Relaxed crystal structures

RbBr (P63/mmc), relaxed in r2SCAN+rVV10:
{"group": "P6_3/mmc", "cell": {"a": 5.831, "c": 6.812}, "sites": [["Rb", "2c", "1/3", "2/3", 0.25], ["Br", "2d", "1/3", "2/3", 0.75]]}

RbBr (P63/mmc), relaxed in r2SCAN+rVV10:
{"group": "P6_3/mmc", "cell": {"a": 4.715, "c": 8.333}, "sites": [["Rb", "2a", 0, 0, 0], ["Br", "2c", "1/3", "2/3", 0.25]]}

RbBr3 (R-3m), relaxed in r2SCAN+rVV10:
{"group": "R-3m", "cell": {"a": 5.531, "c": 22.959}, "sites": [["Rb", "3b", 0, 0, 0.5], ["Br", "3a", 0, 0, 0], ["Br", "6c", 0, 0, 0.1113]]}

RbAgBr2 (R-3m), no spin, relaxed in r2SCAN+rVV10:
{"group": "R-3m", "cell": {"a": 5.102, "c": 24.733}, "sites": [["Rb", "3b", 0, 0, 0.5], ["Ag", "3a", 0, 0, 0], ["Br", "6c", 0, 0, 0.0991]]}

RbBrCl (I4/mmm), relaxed in r2SCAN+rVV10:
{"group": "I4/mmm", "cell": {"a": 4.467, "c": 21.245}, "sites": [["Br", "4e", 0, 0, 0.0574], ["Cl", "4e", 0, 0, 0.1903], ["Rb", "4e", 0, 0, 0.3443]]}

RbBr2Cl (P4mm), relaxed in r2SCAN+rVV10:
{"group": "P4mm", "cell": {"a": 4.325, "c": 8.147}, "sites": [["Cl", "1a", 0, 0, 0], ["Br", "1a", 0, 0, 0.3174], ["Br", "1a", 0, 0, 0.6165], ["Rb", "1b", 0.5, 0.5, 0.8567]]}

RbBr5 (I4/mmm), relaxed in r2SCAN+rVV10:
{"group": "I4/mmm", "cell": {"a": 8.224, "c": 6.951}, "sites": [["Br", "2a", 0, 0, 0], ["Rb", "2b", 0, 0, 0.5], ["Br", "8i", 0.3541, 0, 0]]}

CaBr4 (R-3m), relaxed in r2SCAN+rVV10:
{"group": "R-3m", "cell": {"a": 4.221, "c": 35.841}, "sites": [["Ca", "3a", 0, 0, 0], ["Br", "6c", 0, 0, 0.3766], ["Br", "6c", 0, 0, 0.4679]]}
